Relaxed surfaces of TcMo7 (P4/mmm)

Miller indices refer to the conventional cell with roughly a = 4.4 Å, c = 6.3 Å. A slab's termination, or an adsorbate's site, needn't be the most stable one. Unless it was free, the lattice is the bulk crystal's, which may come from another functional.

A (100) slab (21 Mo and 3 Tc atoms), relaxed in r2SCAN with the first 8 atoms held:
24
Lattice="4.4397 0 0 0 6.2839 0 0 0 25.6793" pbc="T T F"
Mo 2.22 0 11.73
Mo 0 1.574 11.73
Mo 2.22 3.142 11.73
Mo 0 4.71 11.73
Tc 0 0 13.95
Mo 2.22 1.574 13.95
Mo 0 3.142 13.95
Mo 2.22 4.71 13.95
Mo 2.22 0 7.397
Mo 0 1.575 7.365
Mo 2.22 3.142 7.364
Mo 0 4.708 7.365
Tc 0 0 9.499
Mo 2.22 1.57 9.49
Mo 0 3.142 9.488
Mo 2.22 4.714 9.49
Mo 2.22 0 16.163
Mo 0 1.58 16.195
Mo 2.22 3.142 16.197
Mo 0 4.704 16.195
Tc 0 0 18.215
Mo 2.22 1.58 18.33
Mo 0 3.142 18.317
Mo 2.22 4.704 18.33

A (112) slab (35 Mo and 5 Tc atoms), relaxed in r2SCAN:
40
Lattice="6.2787 0 0 0 8.8831 0 0 0 23.4672" pbc="T T F"
Mo 0 0.022 7.38
Mo 3.139 0.017 7.374
Mo 1.56 2.231 7.365
Mo 4.719 2.231 7.365
Mo 3.139 4.435 7.41
Mo 1.57 6.663 7.37
Mo 4.709 6.663 7.37
Tc 0 4.425 7.462
Mo 1.575 0.007 9.483
Mo 4.704 0.007 9.483
Mo 0 2.218 9.509
Tc 3.139 2.22 9.496
Mo 1.578 4.449 9.503
Mo 4.701 4.449 9.503
Mo 0 6.675 9.498
Mo 3.139 6.674 9.495
Tc 0 0.007 11.734
Mo 3.139 0.007 11.734
Mo 1.569 2.225 11.738
Mo 4.71 2.225 11.738
Mo 0 4.449 11.734
Mo 3.139 4.449 11.734
Mo 1.569 6.672 11.729
Mo 4.71 6.672 11.729
Mo 1.575 0.008 13.984
Mo 4.704 0.008 13.984
Mo 0 2.222 13.969
Mo 3.139 2.223 13.972
Mo 1.578 4.449 13.964
Mo 4.701 4.449 13.964
Mo 0 6.68 13.958
Tc 3.139 6.677 13.971
Tc 0 4.473 16.005
Mo 1.57 2.235 16.097
Mo 4.709 2.235 16.097
Mo 3.139 4.462 16.057
Mo 1.56 6.667 16.103
Mo 4.719 6.667 16.103
Mo 0 8.876 16.087
Mo 3.139 8.881 16.093

A (102) slab (28 Mo and 4 Tc atoms), relaxed in r2SCAN with the first 16 atoms held:
32
Lattice="4.4397 0 0 0 10.878 0 0 0 23.5611" pbc="T T F"
Tc 0 0.006 9.857
Mo 0 2.727 9.859
Mo 0 5.445 9.857
Mo 0 8.163 9.855
Mo 2.22 0.915 11.142
Mo 2.22 3.633 11.139
Mo 2.22 6.351 11.137
Mo 2.22 9.072 11.139
Mo 0 1.821 12.422
Mo 0 4.539 12.419
Tc 0 7.26 12.422
Mo 0 9.981 12.424
Mo 2.22 0.009 13.704
Mo 2.22 2.727 13.702
Mo 2.22 5.448 13.704
Mo 2.22 8.169 13.706
Mo 0 0.779 7.512
Mo 0 6.294 7.483
Mo 0 8.979 7.48
Tc 0 3.564 7.568
Mo 2.22 4.466 8.547
Mo 2.22 1.731 8.581
Mo 2.22 7.184 8.577
Mo 2.22 9.9 8.579
Mo 0 0.995 14.983
Tc 0 3.751 14.993
Mo 0 6.416 14.996
Mo 0 9.15 14.982
Mo 2.22 1.929 16.058
Mo 2.22 4.619 16.055
Mo 2.22 7.341 16.064
Mo 2.22 10.083 16.071

A (312) slab (56 Mo and 8 Tc atoms), relaxed in r2SCAN:
64
Lattice="8.8831 0 0 0.0073 10.878 0 0 0 23.555" pbc="T T F"
Mo 0.013 1.748 7.484
Mo 4.427 1.759 7.461
Mo 8.884 4.442 7.505
Mo 4.443 4.462 7.469
Mo 8.882 7.21 7.474
Mo 0.045 9.935 7.487
Mo 4.398 9.934 7.481
Tc 4.452 7.213 7.565
Mo 6.65 2.677 8.546
Mo 2.223 5.381 8.543
Mo 2.22 8.098 8.538
Mo 6.667 8.147 8.526
Mo 6.662 10.82 8.526
Mo 2.232 2.661 8.558
Mo 6.661 5.39 8.566
Tc 2.229 10.815 8.58
Mo 4.448 0.952 9.833
Mo 8.871 0.96 9.843
Mo 4.442 3.666 9.848
Mo 8.877 6.395 9.834
Mo 8.884 9.102 9.844
Tc 8.88 3.674 9.85
Mo 4.45 6.375 9.861
Mo 4.448 9.116 9.861
Mo 2.219 1.816 11.105
Mo 6.66 1.817 11.095
Mo 2.214 4.538 11.084
Mo 6.67 4.53 11.101
Mo 2.221 7.255 11.085
Tc 6.663 7.261 11.087
Mo 2.222 9.981 11.102
Mo 6.668 9.979 11.089
Mo 8.883 5.43 12.45
Mo 0.005 2.709 12.471
Mo 4.432 2.716 12.454
Mo 4.442 5.43 12.46
Mo 4.441 8.146 12.466
Mo 8.887 8.143 12.453
Tc 4.446 10.864 12.468
Mo 8.888 10.869 12.47
Mo 2.225 0.851 13.721
Mo 6.652 0.871 13.694
Tc 2.222 3.573 13.705
Mo 6.66 3.581 13.707
Mo 2.231 6.287 13.712
Mo 6.654 6.295 13.722
Mo 2.226 9.023 13.711
Mo 6.662 9.009 13.694
Mo 4.441 1.856 14.989
Mo 8.879 1.865 15.012
Mo 4.452 4.57 15.009
Mo 8.87 4.585 14.997
Mo 4.448 7.305 15.029
Tc 8.88 7.31 14.975
Mo 0.006 10.027 15.017
Mo 4.443 9.978 15.029
Tc 6.65 0.033 15.99
Mo 2.218 2.805 16.05
Mo 2.22 0.036 16.081
Mo 6.659 2.785 16.086
Mo 2.206 5.498 16.071
Mo 6.675 5.488 16.094
Mo 2.181 8.19 16.068
Mo 6.711 8.19 16.074

A (101) slab (21 Mo and 3 Tc atoms), relaxed in r2SCAN with the first 8 atoms held:
24
Lattice="4.4397 0 0 0 7.694 0 0 0 24.5532" pbc="T T F"
Mo 0 0.004 10.916
Mo 2.22 3.851 10.916
Mo 2.22 1.285 11.821
Mo 0 5.137 11.824
Tc 0 2.57 12.729
Mo 2.22 6.417 12.729
Mo 0 0.004 13.634
Mo 2.22 3.856 13.637
Mo 0 2.584 7.565
Mo 2.22 6.407 7.567
Mo 2.22 3.865 8.317
Mo 0 7.686 8.297
Mo 2.22 1.283 9.005
Tc 0 5.141 9.035
Mo 0 2.566 9.996
Mo 2.22 6.422 10.009
Mo 2.22 1.297 14.522
Mo 0 5.131 14.536
Mo 0 2.58 15.564
Mo 2.22 6.407 15.567
Tc 0 0.021 16.209
Mo 2.22 3.844 16.269
Mo 2.22 1.243 16.965
Mo 0 5.177 16.974

A (111) slab (56 Mo and 8 Tc atoms), relaxed in r2SCAN:
64
Lattice="6.2787 0 0 0 14.0488 0 0 0 25.8135" pbc="T T F"
Mo 0 2.685 7.505
Mo 3.139 2.665 7.501
Mo 1.571 0.727 8.063
Mo 4.707 0.727 8.063
Mo 1.574 7.612 8.156
Mo 4.705 7.612 8.156
Mo 3.139 5.691 8.7
Tc 0 5.702 8.752
Mo 0 12.678 8.854
Tc 3.139 12.687 8.898
Mo 1.563 3.501 9.349
Mo 4.715 3.501 9.349
Mo 1.582 10.551 9.38
Mo 4.697 10.551 9.38
Mo 0 8.469 10.035
Mo 3.139 8.466 10.034
Mo 0 1.396 10.143
Mo 3.139 1.402 10.146
Mo 1.577 6.303 10.779
Mo 4.702 6.303 10.779
Mo 1.562 13.329 10.822
Mo 4.716 13.329 10.822
Mo 0 4.203 11.491
Tc 3.139 4.202 11.48
Tc 0 11.203 11.518
Mo 3.139 11.211 11.512
Mo 1.573 2.098 12.236
Mo 4.706 2.098 12.236
Mo 1.566 9.129 12.176
Mo 4.713 9.129 12.176
Mo 0 7.04 12.872
Mo 3.139 7.04 12.876
Mo 0 14.043 12.938
Mo 3.139 14.042 12.942
Mo 1.566 4.935 13.578
Mo 4.712 4.935 13.578
Mo 1.574 11.954 13.638
Mo 4.705 11.954 13.638
Tc 0 2.831 14.334
Mo 3.139 2.831 14.322
Mo 0 9.871 14.301
Tc 3.139 9.88 14.296
Mo 1.562 0.731 15.034
Mo 4.716 0.731 15.034
Mo 1.577 7.753 14.991
Mo 4.702 7.753 14.991
Mo 0 5.632 15.667
Mo 3.139 5.638 15.67
Mo 0 12.616 15.78
Mo 3.139 12.614 15.779
Mo 1.558 10.532 16.433
Mo 4.721 10.532 16.433
Mo 1.576 3.533 16.465
Mo 4.703 3.533 16.465
Tc 0 8.396 16.916
Mo 3.139 8.405 16.96
Mo 0 1.342 17.113
Tc 3.139 1.331 17.061
Mo 1.566 13.47 17.658
Mo 4.713 13.47 17.658
Mo 1.568 6.306 17.751
Mo 4.711 6.306 17.751
Mo 3.139 4.349 18.308
Mo 0 4.368 18.312

A (211) slab (84 Mo and 12 Tc atoms), relaxed in r2SCAN:
96
Lattice="8.8831 0 0 4.4525 14.7298 0 0 0 25.9394" pbc="T T F"
Mo 4.424 0.066 7.493
Tc 8.902 0.114 7.574
Mo 4.479 2.597 7.946
Mo 8.845 2.615 7.94
Mo 11.051 10.144 7.974
Mo 6.728 10.162 7.967
Mo 11.111 12.634 8.349
Mo 4.456 5.323 8.421
Mo 8.871 5.289 8.39
Mo 6.664 12.653 8.376
Mo 6.652 0.611 8.671
Mo 2.227 0.672 8.681
Mo 8.885 7.911 8.832
Mo 4.448 7.959 8.839
Mo 2.222 3.28 9.128
Tc 6.665 3.245 9.185
Mo 4.45 10.686 9.152
Tc 8.885 10.703 9.182
Mo 2.221 6.016 9.62
Mo 6.668 5.995 9.63
Mo 4.444 13.359 9.605
Mo 8.892 13.376 9.594
Mo 6.669 8.704 10.05
Mo 11.109 8.705 10.063
Mo 4.437 1.381 10.15
Mo 8.887 1.389 10.17
Mo 4.434 4.089 10.602
Mo 8.892 4.081 10.596
Mo 6.658 11.42 10.637
Mo 11.121 11.419 10.637
Mo 8.887 6.743 11.083
Tc 4.446 6.76 11.089
Tc 6.669 14.097 11.111
Mo 11.112 14.094 11.094
Mo 2.223 2.039 11.544
Mo 6.657 2.03 11.55
Mo 4.448 9.406 11.554
Mo 8.889 9.405 11.551
Mo 2.224 4.702 11.994
Mo 6.663 4.696 12.001
Mo 4.449 12.063 12.006
Mo 8.889 12.058 12.011
Mo 2.23 7.365 12.473
Mo 6.662 7.367 12.466
Mo 4.455 14.721 12.479
Mo 8.887 14.725 12.476
Mo 6.667 10.026 12.936
Tc 11.112 10.025 12.936
Mo 4.443 2.692 13.004
Tc 8.881 2.693 13.003
Mo 4.448 5.351 13.473
Mo 8.88 5.352 13.466
Mo 6.675 12.722 13.463
Mo 11.107 12.726 13.46
Mo 2.221 0.659 13.928
Mo 6.66 0.655 13.934
Mo 4.447 8.021 13.939
Mo 8.885 8.016 13.946
Mo 2.22 3.313 14.389
Mo 6.662 3.312 14.386
Mo 4.452 10.688 14.39
Mo 8.886 10.678 14.396
Mo 4.45 13.353 14.846
Tc 8.892 13.351 14.828
Mo 2.222 5.974 14.857
Tc 6.664 5.958 14.85
Mo 4.452 1.297 15.302
Mo 8.872 1.299 15.302
Mo 6.675 8.628 15.337
Mo 11.1 8.636 15.344
Mo 6.672 11.337 15.789
Mo 11.105 11.329 15.77
Mo 4.44 4.014 15.889
Mo 8.884 4.012 15.876
Mo 4.441 6.723 16.31
Mo 8.888 6.702 16.319
Mo 6.67 14.072 16.346
Mo 11.118 14.088 16.334
Tc 2.224 2.014 16.758
Mo 6.659 2.032 16.787
Mo 8.888 9.437 16.812
Tc 4.445 9.472 16.755
Mo 2.224 4.806 17.108
Mo 6.661 4.759 17.101
Mo 8.882 12.046 17.258
Mo 4.457 12.106 17.268
Mo 6.653 7.395 17.518
Mo 11.121 7.429 17.549
Mo 4.445 0.065 17.563
Mo 8.882 0.083 17.591
Mo 4.381 2.556 17.973
Mo 8.941 2.573 17.965
Mo 6.631 10.12 17.994
Mo 11.147 10.103 18
Tc 11.09 12.604 18.366
Mo 6.686 12.652 18.447

A (103) slab (42 Mo and 6 Tc atoms), relaxed in r2SCAN with the first 18 atoms held:
48
Lattice="4.4397 0 0 0 14.727 0 0 0 25.941" pbc="T T F"
Mo 0 0.002 11.074
Mo 2.22 7.368 11.079
Tc 0 2.681 11.55
Mo 2.22 10.045 11.55
Mo 0 5.36 12.026
Mo 2.22 12.721 12.021
Mo 2.22 0.674 12.497
Mo 0 8.037 12.497
Mo 2.22 3.353 12.973
Mo 0 10.714 12.968
Mo 2.22 6.03 13.444
Tc 0 13.393 13.444
Mo 0 1.345 13.92
Mo 2.22 8.706 13.915
Mo 0 4.022 14.391
Mo 2.22 11.385 14.391
Mo 0 6.699 14.862
Mo 2.22 14.065 14.867
Mo 2.22 0.682 7.501
Mo 2.22 3.236 7.921
Tc 0 10.836 8.031
Mo 0 13.325 8.331
Mo 2.22 5.945 8.434
Mo 0 1.282 8.691
Mo 2.22 8.585 8.846
Mo 0 3.943 9.145
Mo 2.22 11.332 9.147
Tc 0 6.643 9.638
Mo 2.22 14.029 9.619
Mo 2.22 2.033 10.138
Mo 0 9.327 10.071
Mo 2.22 4.709 10.603
Mo 0 12.069 10.642
Mo 2.22 2.001 15.308
Tc 0 9.344 15.343
Mo 0 12.024 15.798
Mo 2.22 4.699 15.893
Mo 0 0.027 16.332
Mo 2.22 7.416 16.299
Mo 0 2.718 16.784
Mo 2.22 10.135 16.794
Tc 0 5.49 17.03
Mo 2.22 12.77 17.25
Mo 0 8.15 17.515
Mo 2.22 0.779 17.595
Mo 2.22 3.283 17.988
Mo 0 10.827 18.031
Mo 0 13.345 18.445

A (113) slab (84 Mo and 12 Tc atoms), relaxed in r2SCAN:
96
Lattice="6.2787 0 0 0 22.6439 0 0 0 25.0343" pbc="T T F"
Tc 0 0.199 7.531
Mo 3.139 0.156 7.481
Mo 1.586 2.152 7.817
Mo 4.693 2.152 7.817
Mo 1.562 13.677 7.881
Mo 4.717 13.677 7.881
Mo 0 15.68 8.207
Mo 3.139 15.654 8.208
Mo 0 4.38 8.301
Mo 3.139 4.386 8.299
Mo 1.565 6.523 8.671
Mo 4.714 6.523 8.671
Mo 1.587 17.846 8.699
Mo 4.692 17.846 8.699
Mo 3.139 8.656 9.147
Mo 0 20.008 9.063
Tc 3.139 19.991 9.13
Tc 0 8.657 9.201
Mo 1.579 22.187 9.415
Mo 4.699 22.187 9.415
Mo 1.57 10.847 9.457
Mo 4.709 10.847 9.457
Mo 3.139 13.046 9.819
Mo 0 13.053 9.822
Mo 0 1.774 9.941
Mo 3.139 1.768 9.941
Mo 1.573 3.943 10.341
Mo 4.706 3.943 10.341
Mo 1.569 15.264 10.343
Mo 4.71 15.264 10.343
Tc 0 17.434 10.744
Mo 0 6.11 10.813
Tc 3.139 6.118 10.817
Mo 3.139 17.431 10.766
Mo 1.579 8.275 11.22
Mo 4.7 8.275 11.22
Mo 1.562 19.63 11.199
Mo 4.717 19.63 11.199
Mo 0 10.471 11.607
Mo 3.139 10.469 11.605
Mo 0 21.785 11.644
Mo 3.139 21.793 11.653
Mo 1.573 12.64 12.035
Mo 4.705 12.64 12.035
Mo 1.567 1.301 12.087
Mo 4.711 1.301 12.087
Tc 0 3.502 12.537
Mo 3.139 3.496 12.541
Mo 0 14.802 12.493
Tc 3.139 14.796 12.498
Mo 1.572 16.996 12.948
Mo 4.707 16.996 12.948
Mo 1.566 5.657 12.999
Mo 4.713 5.657 12.999
Mo 0 7.828 13.429
Mo 3.139 7.826 13.428
Mo 0 19.148 13.381
Mo 3.139 19.156 13.39
Mo 1.561 10.022 13.814
Mo 4.718 10.022 13.814
Mo 1.578 21.311 13.835
Mo 4.701 21.311 13.835
Tc 0 12.179 14.217
Mo 3.139 12.187 14.222
Mo 0 0.866 14.269
Tc 3.139 0.863 14.29
Mo 1.571 3.033 14.691
Mo 4.708 3.033 14.691
Mo 1.567 14.354 14.693
Mo 4.712 14.354 14.693
Mo 0 16.529 15.093
Mo 3.139 16.523 15.093
Mo 3.139 5.244 15.212
Mo 0 5.251 15.215
Mo 1.57 7.45 15.578
Mo 4.709 7.45 15.578
Mo 1.56 18.754 15.619
Mo 4.719 18.754 15.619
Tc 3.139 9.64 15.833
Mo 0 9.641 15.887
Tc 0 20.95 15.904
Mo 3.139 20.933 15.972
Mo 1.553 0.451 16.336
Mo 4.726 0.451 16.336
Mo 1.575 11.774 16.363
Mo 4.704 11.774 16.363
Mo 0 13.912 16.736
Mo 3.139 13.917 16.733
Mo 0 2.643 16.826
Mo 3.139 2.617 16.827
Mo 1.578 4.62 17.153
Mo 4.701 4.62 17.153
Mo 1.553 16.145 17.218
Mo 4.725 16.145 17.218
Tc 3.139 18.098 17.504
Mo 0 18.142 17.553

A (201) slab (35 Mo and 5 Tc atoms), relaxed in r2SCAN with the first 14 atoms held:
40
Lattice="4.4397 0 0 0 13.3289 0 0 0 25.0454" pbc="T T F"
Tc 0 4.446 10.952
Mo 2.22 11.111 10.952
Mo 2.22 5.93 11.476
Mo 0 12.595 11.476
Mo 2.22 0.744 11.998
Mo 0 7.409 11.998
Mo 0 2.223 12.521
Mo 2.22 8.887 12.521
Mo 2.22 3.707 13.045
Tc 0 10.371 13.045
Mo 0 5.191 13.569
Mo 2.22 11.855 13.569
Mo 0 0.005 14.092
Mo 2.22 6.669 14.092
Mo 0 0.84 7.523
Mo 2.22 2.257 7.976
Mo 0 9.038 8.049
Mo 0 3.797 8.474
Mo 2.22 10.426 8.506
Tc 0 11.974 8.946
Mo 2.22 5.197 8.956
Mo 2.22 13.314 9.298
Mo 0 6.733 9.404
Mo 0 1.515 9.889
Mo 2.22 8.123 9.855
Mo 2.22 2.95 10.416
Mo 0 9.631 10.405
Mo 2.22 1.472 14.627
Mo 0 8.151 14.599
Mo 2.22 9.613 15.134
Tc 0 3.023 15.172
Mo 2.22 4.392 15.609
Mo 0 11.174 15.724
Mo 0 5.912 16.104
Mo 2.22 12.501 16.167
Mo 0 0.75 16.517
Mo 2.22 7.292 16.568
Mo 2.22 2.115 16.975
Tc 0 8.934 16.966
Mo 2.22 10.2 17.528

A (210) slab (42 Mo and 6 Tc atoms), relaxed in r2SCAN with the first 16 atoms held:
48
Lattice="6.2839 0 0 0 9.9275 0 0 0 25.5002" pbc="T T F"
Mo 1.574 0 11.261
Mo 4.71 0 11.261
Mo 0 4.964 11.261
Mo 3.142 4.964 11.261
Mo 1.574 2.978 12.254
Mo 4.71 2.978 12.254
Tc 0 7.942 12.254
Mo 3.142 7.942 12.254
Mo 0 0.993 13.246
Mo 3.142 0.993 13.246
Mo 1.574 5.956 13.246
Mo 4.71 5.956 13.246
Tc 0 3.971 14.239
Mo 3.142 3.971 14.239
Mo 1.574 8.935 14.239
Mo 4.71 8.935 14.239
Mo 0 2.945 7.531
Mo 3.142 2.861 7.483
Mo 1.578 7.871 7.499
Mo 4.706 7.871 7.499
Mo 1.574 1.042 8.28
Mo 4.71 1.042 8.28
Tc 0 6.049 8.345
Mo 3.142 6.018 8.27
Mo 1.576 3.982 9.243
Mo 4.708 3.982 9.243
Mo 3.142 8.947 9.249
Mo 0 8.957 9.263
Tc 0 1.986 10.288
Mo 3.142 1.977 10.277
Mo 1.577 6.946 10.272
Mo 4.707 6.946 10.272
Mo 1.569 1.988 15.219
Mo 4.715 1.988 15.219
Mo 0 6.954 15.213
Mo 3.142 6.955 15.219
Tc 0 9.907 16.245
Mo 1.587 4.943 16.257
Mo 4.697 4.943 16.257
Mo 3.142 9.916 16.251
Mo 0 2.908 17.207
Mo 3.142 2.905 17.217
Mo 1.569 7.892 17.217
Mo 4.714 7.892 17.217
Tc 0 6.053 17.933
Mo 1.558 1.038 17.995
Mo 4.726 1.038 17.995
Mo 3.142 6.017 18.001
